Relaxed structures from a DFT study of WH2(cyclo[CCHCHCHCH])Cp adsorbed on W(110)

They can include metastable forms and reference structures, such as a clean host or a free molecule. Learned potentials proposed many of the starting structures, and made any amorphous part.

A slab (C10H11W101), relaxed in rev-vdW-DF2 with the first 50 atoms held:
122
Lattice="13.7347 0 0 -4.5782 12.9492 0 0 0 25" pbc="T T F"
W 0 0 6
W 2.747 0 6
W 5.494 0 6
W 8.241 0 6
W 10.988 0 6
W -0.916 2.59 6
W 1.831 2.59 6
W 4.578 2.59 6
W 7.325 2.59 6
W 10.072 2.59 6
W -1.831 5.18 6
W 0.916 5.18 6
W 3.663 5.18 6
W 6.41 5.18 6
W 9.156 5.18 6
W -2.747 7.769 6
W 0 7.769 6
W 2.747 7.769 6
W 5.494 7.769 6
W 8.241 7.769 6
W -3.663 10.359 6
W -0.916 10.359 6
W 1.831 10.359 6
W 4.578 10.359 6
W 7.325 10.359 6
W 0.916 1.295 8.243
W 3.663 1.295 8.243
W 6.41 1.295 8.243
W 9.157 1.295 8.243
W 11.903 1.295 8.243
W 0 3.885 8.243
W 2.747 3.885 8.243
W 5.494 3.885 8.243
W 8.241 3.885 8.243
W 10.988 3.885 8.243
W -0.916 6.475 8.243
W 1.831 6.475 8.243
W 4.578 6.475 8.243
W 7.325 6.475 8.243
W 10.072 6.475 8.243
W -1.831 9.064 8.243
W 0.916 9.064 8.243
W 3.663 9.064 8.243
W 6.409 9.064 8.243
W 9.157 9.064 8.243
W -2.747 11.654 8.243
W 0 11.654 8.243
W 2.747 11.654 8.243
W 5.494 11.654 8.243
W 8.241 11.654 8.243
W 0.003 -0.001 10.482
W 8.249 0.018 10.486
W 11.001 0.014 10.461
W -0.909 2.592 10.49
W 1.839 2.585 10.491
W 4.593 2.578 10.501
W 7.333 2.606 10.467
W 10.075 2.597 10.491
W -1.831 5.18 10.496
W 0.916 5.171 10.49
W 3.665 5.176 10.483
W 6.408 5.186 10.48
W 9.157 5.189 10.492
W -0.007 7.764 10.49
W 2.736 7.753 10.458
W 5.485 7.779 10.497
W 8.226 7.779 10.496
W 10.98 7.767 10.492
W -0.929 10.348 10.469
W 1.815 10.348 10.485
W 4.567 10.372 10.495
W 7.311 10.365 10.499
W 10.066 10.36 10.481
W -1.816 12.942 10.501
W 0.929 12.941 10.509
W 9.187 1.338 12.621
W 11.916 1.297 12.639
W 5.498 3.91 12.649
W 8.245 3.917 12.638
W 1.831 6.45 12.633
W 4.581 6.46 12.649
W 0.89 9.028 12.627
W -1.856 9.051 12.64
W -2.771 11.646 12.65
W 8.246 11.66 12.649
W 0.935 1.289 12.65
W 3.689 1.278 12.704
W 6.438 1.365 12.743
W 0.006 3.877 12.668
W 2.759 3.865 12.651
W 11.003 3.897 12.663
W -0.922 6.457 12.662
W 7.309 6.5 12.661
W 10.07 6.48 12.668
W 3.651 9.025 12.682
W 6.416 9.083 12.71
W 9.129 9.078 12.658
W -0.059 11.618 12.741
W 5.496 11.64 12.687
W 2.725 11.66 12.726
H 7.1 1.029 14.492
H 0.381 11.188 14.53
C 4.244 11.872 14.748
C 4.139 9.494 14.833
C 2.793 10.062 14.771
C 5.09 10.653 14.788
C 2.809 11.529 14.873
W 1.108 12.844 14.855
H 1.911 9.494 15.095
H 4.604 12.828 15.141
H 3.148 1.652 15.434
H 5.973 10.637 15.434
H 4.353 8.634 15.47
C 3.95 1.132 15.962
H 5.552 2.689 16.085
C 5.214 1.682 16.314
H -1.493 12.043 16.272
C -0.668 12.736 16.421
C 5.958 0.676 17.016
C 0.568 12.45 17.082
H 6.955 0.791 17.433
H 0.84 11.507 17.549

A slab (C10H11W101), relaxed in rev-vdW-DF2 with the first 50 atoms held:
122
Lattice="13.7347 0 0 -4.5782 12.9492 0 0 0 25" pbc="T T F"
W 0 0 6
W 2.747 0 6
W 5.494 0 6
W 8.241 0 6
W 10.988 0 6
W -0.916 2.59 6
W 1.831 2.59 6
W 4.578 2.59 6
W 7.325 2.59 6
W 10.072 2.59 6
W -1.831 5.18 6
W 0.916 5.18 6
W 3.663 5.18 6
W 6.41 5.18 6
W 9.156 5.18 6
W -2.747 7.769 6
W 0 7.769 6
W 2.747 7.769 6
W 5.494 7.769 6
W 8.241 7.769 6
W -3.663 10.359 6
W -0.916 10.359 6
W 1.831 10.359 6
W 4.578 10.359 6
W 7.325 10.359 6
W 0.916 1.295 8.243
W 3.663 1.295 8.243
W 6.41 1.295 8.243
W 9.157 1.295 8.243
W 11.903 1.295 8.243
W 0 3.885 8.243
W 2.747 3.885 8.243
W 5.494 3.885 8.243
W 8.241 3.885 8.243
W 10.988 3.885 8.243
W -0.916 6.475 8.243
W 1.831 6.475 8.243
W 4.578 6.475 8.243
W 7.325 6.475 8.243
W 10.072 6.475 8.243
W -1.831 9.064 8.243
W 0.916 9.064 8.243
W 3.663 9.064 8.243
W 6.409 9.064 8.243
W 9.157 9.064 8.243
W -2.747 11.654 8.243
W 0 11.654 8.243
W 2.747 11.654 8.243
W 5.494 11.654 8.243
W 8.241 11.654 8.243
W 0.015 0.013 10.485
W 2.76 0.012 10.468
W 5.5 0 10.48
W -0.905 2.607 10.459
W 1.838 2.595 10.491
W 4.587 2.593 10.492
W 7.34 2.579 10.497
W 10.082 2.579 10.498
W 0.915 5.188 10.49
W 3.662 5.18 10.496
W 6.41 5.171 10.492
W 9.158 5.174 10.48
W 11.901 5.183 10.483
W -0.007 7.775 10.491
W 2.739 7.767 10.49
W 5.491 7.762 10.491
W 8.234 7.754 10.468
W 10.974 7.781 10.501
W 4.565 10.344 10.459
W 7.317 10.341 10.486
W -0.931 10.368 10.501
W 1.828 10.361 10.483
W 10.059 10.368 10.509
W 3.676 12.944 10.499
W 6.423 12.94 10.495
W 0.941 1.334 12.625
W 3.689 1.309 12.639
W -0.001 3.904 12.636
W 10.987 3.896 12.648
W 7.32 6.446 12.639
W 10.07 6.45 12.649
W 6.381 9.027 12.624
W 3.645 9.06 12.637
W 0.023 11.664 12.649
W 2.738 11.651 12.649
W 6.436 1.285 12.659
W 9.157 1.292 12.71
W 11.902 1.315 12.683
W 2.753 3.903 12.662
W 5.497 3.882 12.668
W 8.259 3.863 12.659
W -0.928 6.492 12.65
W 1.824 6.48 12.668
W 4.563 6.464 12.663
W 9.135 8.996 12.742
W -1.857 9.081 12.704
W 0.894 9.07 12.651
W 8.261 11.642 12.726
W -2.688 11.697 12.741
W 5.478 11.655 12.684
H 8.533 9.299 14.514
H -3.173 12.17 14.511
C 12.666 0.248 14.769
C 11.282 0.738 14.82
C 6.739 11.312 14.765
C 5.829 12.468 14.816
W 9.902 10.485 14.855
C 8.15 11.729 14.875
H -0.228 0.859 15.119
H 6.432 10.323 15.122
H -1.36 8.634 15.435
H 11.026 1.586 15.462
H 4.945 12.435 15.459
C -2.117 9.219 15.963
H -1.155 11.231 16.129
H 9.958 7.745 16.227
C -2.004 10.585 16.34
C 10.349 8.745 16.395
C -3.202 10.959 17.032
C 9.675 9.815 17.066
H 8.69 9.764 17.522
H -3.417 11.934 17.46

A slab (C10H11W101), relaxed in rev-vdW-DF2 with the first 50 atoms held:
122
Lattice="13.7347 0 0 -4.5782 12.9492 0 0 0 25" pbc="T T F"
W 0 0 6
W 2.747 0 6
W 5.494 0 6
W 8.241 0 6
W 10.988 0 6
W -0.916 2.59 6
W 1.831 2.59 6
W 4.578 2.59 6
W 7.325 2.59 6
W 10.072 2.59 6
W -1.831 5.18 6
W 0.916 5.18 6
W 3.663 5.18 6
W 6.41 5.18 6
W 9.156 5.18 6
W -2.747 7.769 6
W 0 7.769 6
W 2.747 7.769 6
W 5.494 7.769 6
W 8.241 7.769 6
W -3.663 10.359 6
W -0.916 10.359 6
W 1.831 10.359 6
W 4.578 10.359 6
W 7.325 10.359 6
W 0.916 1.295 8.243
W 3.663 1.295 8.243
W 6.41 1.295 8.243
W 9.157 1.295 8.243
W 11.903 1.295 8.243
W 0 3.885 8.243
W 2.747 3.885 8.243
W 5.494 3.885 8.243
W 8.241 3.885 8.243
W 10.988 3.885 8.243
W -0.916 6.475 8.243
W 1.831 6.475 8.243
W 4.578 6.475 8.243
W 7.325 6.475 8.243
W 10.072 6.475 8.243
W -1.831 9.064 8.243
W 0.916 9.064 8.243
W 3.663 9.064 8.243
W 6.409 9.064 8.243
W 9.157 9.064 8.243
W -2.747 11.654 8.243
W 0 11.654 8.243
W 2.747 11.654 8.243
W 5.494 11.654 8.243
W 8.241 11.654 8.243
W 8.247 0.019 10.485
W 11 0.016 10.458
W -0.907 2.592 10.49
W 1.839 2.584 10.491
W 4.59 2.578 10.501
W 7.332 2.606 10.469
W 10.076 2.599 10.49
W -1.831 5.18 10.496
W 0.916 5.172 10.491
W 3.664 5.178 10.482
W 6.407 5.186 10.481
W 9.156 5.188 10.492
W -0.006 7.764 10.491
W 2.738 7.752 10.461
W 5.484 7.782 10.5
W 8.227 7.781 10.496
W 10.979 7.767 10.492
W -0.928 10.348 10.468
W 1.817 10.345 10.487
W 4.562 10.365 10.495
W 7.313 10.365 10.497
W 10.066 10.359 10.48
W -4.574 12.948 10.483
W -1.815 12.94 10.501
W 0.928 12.939 10.509
W 9.184 1.332 12.626
W 11.927 1.303 12.634
W 5.494 3.911 12.649
W 8.245 3.913 12.64
W 1.833 6.462 12.639
W 4.575 6.468 12.649
W -1.86 9.05 12.639
W 0.885 9.023 12.62
W -2.768 11.642 12.65
W 8.256 11.657 12.649
W 0.938 1.29 12.651
W 3.686 1.274 12.704
W 6.425 1.365 12.74
W 0.009 3.882 12.668
W 2.759 3.868 12.651
W 11.003 3.897 12.662
W -0.921 6.456 12.663
W 7.304 6.496 12.658
W 10.067 6.476 12.668
W 3.676 9.066 12.688
W 6.395 9.053 12.71
W 9.128 9.072 12.661
W -0.056 11.607 12.745
W 2.733 11.673 12.726
W 5.527 11.678 12.682
H 7 1.089 14.52
H 0.468 11.114 14.503
C 3.035 10.172 14.747
C 4.463 9.772 14.79
C 5.246 11.051 14.833
C 4.268 12.136 14.772
C 2.887 11.64 14.873
W 1.089 12.818 14.856
H 9.094 0.206 15.097
H 2.249 9.518 15.139
H 3.064 1.531 15.438
H 4.766 8.944 15.437
H 6.131 11.132 15.468
C 3.877 1.027 15.966
H 5.421 2.635 16.142
H -1.498 11.902 16.219
C 5.115 1.612 16.349
C -0.7 12.62 16.392
C 5.885 0.619 17.037
C 0.538 12.362 17.064
H 6.873 0.76 17.467
H 0.837 11.421 17.518

A slab (C10H11W101), relaxed in rev-vdW-DF2 with the first 50 atoms held:
122
Lattice="13.7347 0 0 -4.5782 12.9492 0 0 0 25" pbc="T T F"
W 0 0 6
W 2.747 0 6
W 5.494 0 6
W 8.241 0 6
W 10.988 0 6
W -0.916 2.59 6
W 1.831 2.59 6
W 4.578 2.59 6
W 7.325 2.59 6
W 10.072 2.59 6
W -1.831 5.18 6
W 0.916 5.18 6
W 3.663 5.18 6
W 6.41 5.18 6
W 9.156 5.18 6
W -2.747 7.769 6
W 0 7.769 6
W 2.747 7.769 6
W 5.494 7.769 6
W 8.241 7.769 6
W -3.663 10.359 6
W -0.916 10.359 6
W 1.831 10.359 6
W 4.578 10.359 6
W 7.325 10.359 6
W 0.916 1.295 8.243
W 3.663 1.295 8.243
W 6.41 1.295 8.243
W 9.157 1.295 8.243
W 11.903 1.295 8.243
W 0 3.885 8.243
W 2.747 3.885 8.243
W 5.494 3.885 8.243
W 8.241 3.885 8.243
W 10.988 3.885 8.243
W -0.916 6.475 8.243
W 1.831 6.475 8.243
W 4.578 6.475 8.243
W 7.325 6.475 8.243
W 10.072 6.475 8.243
W -1.831 9.064 8.243
W 0.916 9.064 8.243
W 3.663 9.064 8.243
W 6.409 9.064 8.243
W 9.157 9.064 8.243
W -2.747 11.654 8.243
W 0 11.654 8.243
W 2.747 11.654 8.243
W 5.494 11.654 8.243
W 8.241 11.654 8.243
W 5.48 0.014 10.496
W 8.233 0.007 10.488
W 10.981 0.004 10.49
W 1.821 2.563 10.461
W 4.563 2.601 10.512
W 7.312 2.599 10.494
W 10.068 2.593 10.483
W 12.82 2.582 10.49
W -1.824 5.176 10.486
W 0.932 5.164 10.511
W 3.668 5.19 10.485
W 6.414 5.188 10.486
W 9.162 5.178 10.485
W -2.737 7.765 10.488
W 0.015 7.759 10.494
W 2.755 7.775 10.484
W 5.512 7.792 10.457
W 8.251 7.769 10.487
W -3.657 10.352 10.49
W -0.909 10.352 10.48
W 1.829 10.363 10.485
W 4.575 10.369 10.487
W 7.328 10.363 10.489
W -1.838 12.94 10.486
W 9.145 12.926 10.463
W 11.875 1.29 12.645
W 7.359 6.491 12.643
W 3.667 9.098 12.643
W 6.411 9.064 12.633
W -2.747 11.618 12.635
W -0.003 11.645 12.647
W 8.233 11.647 12.641
W 3.651 1.248 12.734
W 0.885 1.257 12.685
W 6.404 1.317 12.655
W 9.147 1.299 12.654
W 2.735 3.845 12.698
W -0.032 3.919 12.669
W 5.521 3.916 12.744
W 8.238 3.895 12.656
W 10.986 3.878 12.651
W -0.892 6.472 12.66
W 4.609 6.517 12.656
W 10.091 6.474 12.655
W -1.82 9.054 12.652
W 0.93 9.06 12.656
W 9.163 9.061 12.659
W 2.744 11.666 12.655
W 5.488 11.657 12.659
W 1.85 6.487 12.756
H 5.021 4.077 14.608
H 2.051 5.995 14.618
C 1.215 3.369 14.698
C 0.877 1.938 14.833
C 3.21 2.241 14.849
W 3.768 5.401 14.85
C 2.155 1.233 14.852
C 2.642 3.591 14.878
H 0.477 4.159 14.955
H 4.221 2.043 15.214
H 2.279 0.249 15.302
H 0.02 1.597 15.417
H 4.192 8.363 15.644
H 6.394 6.788 15.684
C 5.418 6.535 16.09
C 4.259 7.366 16.072
C 5.085 5.336 16.801
C 3.214 6.675 16.762
H 2.202 7.042 16.91
H 5.757 4.503 16.989
C 3.728 5.429 17.219
H 3.172 4.668 17.758
